Relaxed structures: Mg6ZnAl

One point defect at a time was put into Mg6ZnAl: Al vacancy; Zn vacancy; Al-on-Zn antisite. The perfect cell has 48 atoms. Its lattice was held, and the atoms relaxed.

Mg6ZnAl (P-6m2), relaxed in SG4 (VASP):
{"group": "P-6m2", "cell": {"a": 6.14, "c": 4.924}, "sites": [["Al", "1f", "2/3", "1/3", 0.5], ["Mg", "3j", 0.5031, 0.0063, 0], ["Mg", "3k", 0.1622, 0.3245, 0.5], ["Zn", "1a", 0, 0, 0]]}

Mg6ZnAl (P-6m2), relaxed in LDA (our DFT code):
{"group": "P-6m2", "cell": {"a": 6.064, "c": 4.846}, "sites": [["Al", "1d", "1/3", "2/3", 0.5], ["Mg", "3j", 0.0061, 0.5031, 0], ["Mg", "3k", 0.3239, 0.162, 0.5], ["Zn", "1a", 0, 0, 0]]}

A neutral Al vacancy in Mg6ZnAl (P-6m2), 48-atom cell, relaxed in r2SCAN (our DFT code):
{"group": "P-62m", "cell": {"a": 10.674, "c": 9.799}, "sites": [["Al", "1b", 0, 0, 0.5], ["Al", "2c", "1/3", "2/3", 0], ["Al", "2d", "1/3", "2/3", 0.5], ["Mg", "3f", 0, 0.4943, 0], ["Mg", "3g", 0, 0.4939, 0.5], ["Mg", "6i", 0, 0.8361, 0.2496], ["Mg", "6j", 0.1638, 0.334, 0], ["Mg", "6k", 0.163, 0.3331, 0.5], ["Mg", "12l", 0.1692, 0.6658, 0.2505], ["Zn", "6i", 0, 0.3278, 0.2488]]}

A neutral Al vacancy in Mg6ZnAl (P-6m2), 48-atom cell, relaxed in PBEsol (VASP):
{"group": "P-62m", "cell": {"a": 10.632, "c": 9.849}, "sites": [["Al", "1b", 0, 0, 0.5], ["Al", "2c", "1/3", "2/3", 0], ["Al", "2d", "1/3", "2/3", 0.5], ["Mg", "3f", 0, 0.4942, 0], ["Mg", "3g", 0, 0.4945, 0.5], ["Mg", "6i", 0, 0.8363, 0.2494], ["Mg", "6j", 0.1635, 0.3328, 0], ["Mg", "6k", 0.1629, 0.333, 0.5], ["Mg", "12l", 0.169, 0.6661, 0.2502], ["Zn", "6i", 0, 0.3279, 0.2491]]}

A neutral Al vacancy in Mg6ZnAl (P-6m2), 48-atom cell, relaxed in SG4 (VASP):
{"group": "P-62m", "cell": {"a": 10.634, "c": 9.849}, "sites": [["Al", "1b", 0, 0, 0.5], ["Al", "2c", "1/3", "2/3", 0], ["Al", "2d", "1/3", "2/3", 0.5], ["Mg", "3f", 0, 0.4945, 0], ["Mg", "3g", 0, 0.4942, 0.5], ["Mg", "6i", 0, 0.8365, 0.249], ["Mg", "6j", 0.1633, 0.3328, 0], ["Mg", "6k", 0.163, 0.3328, 0.5], ["Mg", "12l", 0.1692, 0.6663, 0.2503], ["Zn", "6i", 0, 0.3286, 0.2491]]}

A neutral Al vacancy in Mg6ZnAl (P-6m2), 48-atom cell, relaxed in LDA (our DFT code):
{"group": "P-62m", "cell": {"a": 10.503, "c": 9.693}, "sites": [["Al", "1b", 0, 0, 0.5], ["Al", "2c", "1/3", "2/3", 0], ["Al", "2d", "1/3", "2/3", 0.5], ["Mg", "3f", 0, 0.5063, 0], ["Mg", "3g", 0, 0.5063, 0.5], ["Mg", "6i", 0, 0.1635, 0.2489], ["Mg", "6j", 0.1633, 0.8306, 0], ["Mg", "6k", 0.1628, 0.83, 0.5], ["Mg", "12l", 0.1691, 0.5029, 0.2503], ["Zn", "6i", 0, 0.6727, 0.2488]]}

A neutral Zn vacancy in Mg6ZnAl (P-6m2), 48-atom cell, relaxed in r2SCAN (our DFT code):
{"group": "P-62m", "cell": {"a": 10.674, "c": 9.799}, "sites": [["Al", "6i", 0, 0.672, 0.2485], ["Mg", "3f", 0, 0.5044, 0], ["Mg", "3g", 0, 0.5042, 0.5], ["Mg", "6i", 0, 0.1635, 0.2511], ["Mg", "6j", 0.1667, 0.8301, 0], ["Mg", "6k", 0.1647, 0.8303, 0.5], ["Mg", "12l", 0.1707, 0.5058, 0.2505], ["Zn", "1b", 0, 0, 0.5], ["Zn", "2c", "1/3", "2/3", 0], ["Zn", "2d", "1/3", "2/3", 0.5]]}

A neutral Zn vacancy in Mg6ZnAl (P-6m2), 48-atom cell, relaxed in PBEsol (VASP):
{"group": "P-62m", "cell": {"a": 10.632, "c": 9.849}, "sites": [["Al", "6i", 0, 0.6713, 0.2487], ["Mg", "3f", 0, 0.5041, 0], ["Mg", "3g", 0, 0.5038, 0.5], ["Mg", "6i", 0, 0.1633, 0.2508], ["Mg", "6j", 0.1663, 0.8306, 0], ["Mg", "6k", 0.1646, 0.8304, 0.5], ["Mg", "12l", 0.1705, 0.5053, 0.2503], ["Zn", "1b", 0, 0, 0.5], ["Zn", "2c", "1/3", "2/3", 0], ["Zn", "2d", "1/3", "2/3", 0.5]]}

A neutral Zn vacancy in Mg6ZnAl (P-6m2), 48-atom cell, relaxed in SG4 (VASP):
{"group": "P-62m", "cell": {"a": 10.634, "c": 9.849}, "sites": [["Al", "6i", 0, 0.6711, 0.2489], ["Mg", "3f", 0, 0.5041, 0], ["Mg", "3g", 0, 0.5039, 0.5], ["Mg", "6i", 0, 0.1632, 0.2506], ["Mg", "6j", 0.1659, 0.8305, 0], ["Mg", "6k", 0.1645, 0.8304, 0.5], ["Mg", "12l", 0.1706, 0.5052, 0.2503], ["Zn", "1b", 0, 0, 0.5], ["Zn", "2c", "1/3", "2/3", 0], ["Zn", "2d", "1/3", "2/3", 0.5]]}

A neutral Zn vacancy in Mg6ZnAl (P-6m2), 48-atom cell, relaxed in LDA (our DFT code):
{"group": "P-62m", "cell": {"a": 10.503, "c": 9.693}, "sites": [["Al", "6i", 0, 0.3283, 0.2487], ["Mg", "3f", 0, 0.4957, 0], ["Mg", "3g", 0, 0.496, 0.5], ["Mg", "6i", 0, 0.8368, 0.2511], ["Mg", "6j", 0.1667, 0.3361, 0], ["Mg", "6k", 0.1647, 0.3344, 0.5], ["Mg", "12l", 0.1708, 0.665, 0.2503], ["Zn", "1b", 0, 0, 0.5], ["Zn", "2c", "1/3", "2/3", 0], ["Zn", "2d", "1/3", "2/3", 0.5]]}

A neutral Al-on-Zn antisite in Mg6ZnAl (P-6m2), 48-atom cell, relaxed in r2SCAN (our DFT code):
{"group": "P-62m", "cell": {"a": 10.674, "c": 9.799}, "sites": [["Al", "1a", 0, 0, 0], ["Al", "6i", 0, 0.6666, 0.2499], ["Mg", "3f", 0, 0.503, 0], ["Mg", "3g", 0, 0.5029, 0.5], ["Mg", "6i", 0, 0.1633, 0.2519], ["Mg", "6j", 0.1643, 0.8292, 0], ["Mg", "6k", 0.1636, 0.829, 0.5], ["Mg", "12l", 0.1711, 0.5051, 0.25], ["Zn", "1b", 0, 0, 0.5], ["Zn", "2c", "1/3", "2/3", 0], ["Zn", "2d", "1/3", "2/3", 0.5]]}

A neutral Al-on-Zn antisite in Mg6ZnAl (P-6m2), 48-atom cell, relaxed in PBEsol (VASP):
{"group": "P-62m", "cell": {"a": 10.632, "c": 9.849}, "sites": [["Al", "1a", 0, 0, 0], ["Al", "6i", 0, 0.6666, 0.25], ["Mg", "3f", 0, 0.5027, 0], ["Mg", "3g", 0, 0.5027, 0.5], ["Mg", "6i", 0, 0.1636, 0.2519], ["Mg", "6j", 0.1646, 0.8292, 0], ["Mg", "6k", 0.1638, 0.8292, 0.5], ["Mg", "12l", 0.1709, 0.505, 0.2501], ["Zn", "1b", 0, 0, 0.5], ["Zn", "2c", "1/3", "2/3", 0], ["Zn", "2d", "1/3", "2/3", 0.5]]}

A neutral Al-on-Zn antisite in Mg6ZnAl (P-6m2), 48-atom cell, relaxed in SG4 (VASP):
{"group": "P-62m", "cell": {"a": 10.634, "c": 9.849}, "sites": [["Al", "1a", 0, 0, 0], ["Al", "6i", 0, 0.6666, 0.25], ["Mg", "3f", 0, 0.5027, 0], ["Mg", "3g", 0, 0.5027, 0.5], ["Mg", "6i", 0, 0.1635, 0.2518], ["Mg", "6j", 0.1645, 0.8291, 0], ["Mg", "6k", 0.1637, 0.8291, 0.5], ["Mg", "12l", 0.1709, 0.505, 0.2501], ["Zn", "1b", 0, 0, 0.5], ["Zn", "2c", "1/3", "2/3", 0], ["Zn", "2d", "1/3", "2/3", 0.5]]}

A neutral Al-on-Zn antisite in Mg6ZnAl (P-6m2), 48-atom cell, relaxed in LDA (our DFT code):
{"group": "P-62m", "cell": {"a": 10.503, "c": 9.693}, "sites": [["Al", "1a", 0, 0, 0], ["Al", "6i", 0, 0.3333, 0.2499], ["Mg", "3f", 0, 0.4972, 0], ["Mg", "3g", 0, 0.4974, 0.5], ["Mg", "6i", 0, 0.8365, 0.2524], ["Mg", "6j", 0.1649, 0.3358, 0], ["Mg", "6k", 0.1639, 0.3349, 0.5], ["Mg", "12l", 0.1712, 0.6658, 0.2501], ["Zn", "1b", 0, 0, 0.5], ["Zn", "2c", "1/3", "2/3", 0], ["Zn", "2d", "1/3", "2/3", 0.5]]}
